Relaxed surfaces of USi3 (Pm-3m)

Miller indices refer to the conventional cell with roughly a = 4.0 Å. A slab's termination, or an adsorbate's site, needn't be the most stable one. Unless it was free, the lattice is the bulk crystal's, which may come from another functional.

A (111) slab (30 Si and 10 U atoms), relaxed in r2SCAN:
40
Lattice="5.7134 0 0 0 9.8262 0 0 0 24.7167" pbc="T T F"
Si 1.23 0.684 7.738
Si 4.483 0.684 7.738
Si 1.626 5.597 7.738
Si 4.087 5.597 7.738
U 0 3.245 7.777
Si 2.857 3.465 7.757
U 2.857 8.158 7.777
Si 0 8.378 7.757
Si 0 1.53 9.991
U 2.857 1.585 10.048
Si 1.489 4.073 9.998
Si 4.225 4.073 9.998
Si 2.857 6.443 9.991
U 0 6.498 10.048
Si 1.368 8.986 9.998
Si 4.345 8.986 9.998
Si 1.428 2.387 12.358
Si 4.285 2.387 12.358
Si 0 4.843 12.358
U 2.857 4.843 12.358
Si 1.428 7.3 12.358
Si 4.285 7.3 12.358
U 0 9.756 12.358
Si 2.857 9.756 12.358
Si 1.368 0.7 14.719
Si 4.345 0.7 14.719
U 0 3.188 14.669
Si 2.857 3.243 14.725
Si 1.489 5.613 14.719
Si 4.225 5.613 14.719
U 2.857 8.101 14.669
Si 0 8.156 14.725
U 2.857 1.528 16.94
U 0 6.441 16.94
Si 0 1.308 16.959
Si 1.626 4.089 16.978
Si 4.087 4.089 16.978
Si 2.857 6.221 16.959
Si 1.23 9.002 16.978
Si 4.483 9.002 16.978

A (110) slab (24 Si and 8 U atoms), relaxed in r2SCAN:
32
Lattice="5.7134 0 0 0 7.9944 0 0 0 26.8468" pbc="T T F"
Si 1.151 1.999 7.853
Si 4.563 1.999 7.853
Si 0 0.122 9.066
Si 0 3.876 9.064
U 2.857 0.026 9.171
U 2.857 3.972 9.171
Si 1.358 1.998 10.511
Si 4.355 1.998 10.511
Si 1.401 5.996 10.502
Si 4.313 5.996 10.502
U 0 0.005 12.018
U 0 3.992 12.017
Si 2.857 4.031 11.976
Si 2.857 7.96 11.976
Si 1.42 1.999 13.439
Si 4.294 1.999 13.439
Si 1.437 5.995 13.408
Si 4.276 5.995 13.408
U 2.857 4.002 14.83
U 2.857 7.99 14.828
Si 0 0.035 14.871
Si 0 3.964 14.871
Si 1.456 1.998 16.345
Si 4.257 1.998 16.345
Si 1.498 5.997 16.336
Si 4.215 5.997 16.336
U 0 4.023 17.676
U 0 7.969 17.676
Si 2.857 4.118 17.783
Si 2.857 7.873 17.781
Si 1.706 5.996 18.994
Si 4.008 5.996 18.994

A (221) slab (48 Si and 16 U atoms), relaxed in r2SCAN:
64
Lattice="5.7134 0 0 0 16.979 0 0 0 26.1804" pbc="T T F"
Si 1.16 1.465 7.865
Si 4.554 1.465 7.865
Si 0 16.354 8.345
U 0 7.505 8.403
Si 2.857 7.613 8.446
U 2.857 16.058 8.407
Si 1.287 5.096 9.056
Si 4.426 5.096 9.056
Si 1.647 13.536 9.11
Si 4.067 13.536 9.11
Si 0 2.898 9.643
U 2.857 2.845 9.75
Si 2.857 11.415 9.683
U 0 11.283 9.811
Si 1.552 8.947 10.239
Si 4.162 8.947 10.239
Si 1.381 0.479 10.357
Si 4.332 0.479 10.357
Si 0 6.539 11.032
Si 2.857 15.008 11.025
U 0 15.058 11.048
U 2.857 6.549 11.127
Si 1.393 4.208 11.737
Si 4.32 4.208 11.737
Si 1.485 12.703 11.71
Si 4.229 12.703 11.71
U 0 1.838 12.428
Si 2.857 1.86 12.383
U 2.857 10.308 12.438
Si 0 10.341 12.466
Si 1.408 7.97 13.105
Si 4.305 7.97 13.105
Si 1.408 16.456 13.076
Si 4.305 16.456 13.076
Si 0 14.084 13.715
U 2.857 14.118 13.743
U 0 5.609 13.752
Si 2.857 5.587 13.797
Si 1.393 3.239 14.444
Si 4.32 3.239 14.444
Si 1.485 11.723 14.471
Si 4.229 11.723 14.471
Si 0 0.908 15.149
U 2.857 0.897 15.053
U 0 9.368 15.133
Si 2.857 9.417 15.156
Si 1.381 6.968 15.824
Si 4.332 6.968 15.824
Si 1.552 15.478 15.941
Si 4.162 15.478 15.941
U 2.857 4.602 16.431
U 0 13.142 16.37
Si 0 4.549 16.538
Si 2.857 13.01 16.498
Si 1.287 2.351 17.124
Si 4.426 2.351 17.124
Si 1.647 10.889 17.071
Si 4.067 10.889 17.071
Si 2.857 16.813 17.735
Si 0 8.072 17.836
U 2.857 8.368 17.774
U 0 16.921 17.777
Si 1.16 5.982 18.315
Si 4.554 5.982 18.315

A (211) slab (42 Si and 14 U atoms), relaxed in r2SCAN with the first 24 atoms held:
56
Lattice="9.0337 0 0 1.8067 8.7731 0 0 0 26.1214" pbc="T T F"
Si 8.13 1.155 11.003
Si 6.324 3.349 11.003
Si 4.517 5.542 11.003
Si 2.71 7.735 11.003
Si 1.807 1.528 11.826
U 9.034 3.721 11.826
Si 7.227 5.914 11.826
U 5.42 8.107 11.826
Si 4.517 1.9 12.649
Si 2.71 4.093 12.649
Si 9.937 6.286 12.649
Si 8.13 8.479 12.649
U 9.034 0.078 13.472
Si 7.227 2.272 13.472
U 5.42 4.465 13.472
Si 3.613 6.658 13.472
Si 2.71 0.45 14.295
Si 0.903 2.644 14.295
Si 8.13 4.837 14.295
Si 6.324 7.03 14.295
U 5.42 0.823 15.119
Si 3.613 3.016 15.119
U 1.807 5.209 15.119
Si 9.034 7.402 15.119
Si 4.338 1.424 7.842
Si 2.195 3.963 7.839
Si 9.758 5.811 7.842
Si 7.615 8.35 7.839
Si 0.233 0.214 8.631
U 7.18 2.186 8.576
Si 5.653 4.601 8.631
U 3.566 6.572 8.576
Si 2.607 0.465 9.3
Si 0.936 2.482 9.315
Si 8.027 4.851 9.3
Si 6.356 6.869 9.315
Si 5.336 0.725 10.071
Si 1.723 5.111 10.071
U 3.625 2.993 10.176
U 9.046 7.38 10.176
Si 6.27 3.388 15.949
Si 2.657 7.775 15.949
Si 8.122 1.146 15.959
Si 4.508 5.532 15.959
U 1.797 1.557 16.718
U 7.217 5.943 16.718
Si 9.057 3.781 16.822
Si 5.444 8.168 16.822
Si 4.443 2.099 17.617
Si 2.855 4.04 17.622
Si 9.864 6.485 17.617
Si 8.275 8.427 17.622
Si 5.238 4.367 18.25
Si 10.658 8.753 18.25
U 7.19 2.29 18.348
U 3.577 6.677 18.348
